Relaxed point defects in Ca2PbSnSi2O10 (P21)

Each is one defect in a periodic cell, named by the atoms that it adds and removes. Nearby atoms may have rearranged, and its site needn't be the most stable one. Unless it was free, the lattice is the bulk crystal's, which may come from another functional.

One O vacancy (Ca8O39Pb4Si8Sn4), relaxed in r2SCAN:
63
Lattice="-6.4496 0 7.9828 6.473 8.2249 0.0533 6.4496 16.4499 -7.9828" pbc="T T T"
O 11.279 21.875 -7.188
O 6.714 16.346 -6.954
O 8.893 17.837 -6.107
Pb 6.436 14.45 -5.872
O 4.687 15.419 -5.154
Ca 7.896 19.591 -5.194
O 9.894 20.855 -4.96
Si 4.843 11.923 -4.629
O 5.983 13.066 -4.25
O 6.996 17.253 -3.595
O 4.563 10.986 -3.309
Si 8.067 16.045 -3.275
O 3.027 16.674 -3.09
O 3.083 8.463 -2.914
Ca 5.011 15.301 -2.7
O 8.135 19.693 -2.74
O 7.349 15.087 -2.215
Sn 3.127 10.327 -2.096
Pb 6.443 18.598 -1.979
Sn 3.242 18.378 -1.919
Pb 6.415 10.096 -1.791
O 3.925 13.618 -1.639
Ca 1.782 4.993 -1.394
Ca 1.682 13.523 -1.208
O 4.913 17.391 -1.188
O 6.244 12.311 -1.002
O 6.203 20.466 -0.921
O 1.67 9.56 -0.798
O 1.82 17.64 -0.658
Si 4.736 12.661 -0.63
Si 4.699 21.033 -0.635
O 3.889 11.228 -0.476
O 3.629 19.814 -0.47
O 2.983 7.61 0.532
O 2.83 15.6 0.555
Si 1.81 8.754 0.658
O 4.754 13.449 0.839
Si 1.807 16.861 0.773
O 0.321 8.125 0.908
O 1.577 5.124 1.125
O 1.515 13.284 1.274
Ca 4.707 17.466 1.304
Ca 4.64 9.239 1.602
O 2.39 9.767 1.751
Sn 3.226 6.11 1.921
Pb -0.011 6.237 1.909
Sn 3.197 14.231 1.998
O -0.91 11.009 2.239
O -0.842 2.789 2.363
O -1.757 7.205 2.642
Ca 1.318 11.193 3.04
O 1.791 6.896 3.173
O 3.442 12.583 3.167
O 1.834 15.159 3.315
Si -1.55 3.751 3.435
O -0.463 4.968 3.679
O 0.5 9.009 4.134
Si 1.577 7.865 4.512
O -1.75 2.845 4.812
Ca -1.344 7.017 4.947
O 1.757 11.21 5.349
O 0.867 6.945 5.643
O -2.362 5.59 6.26
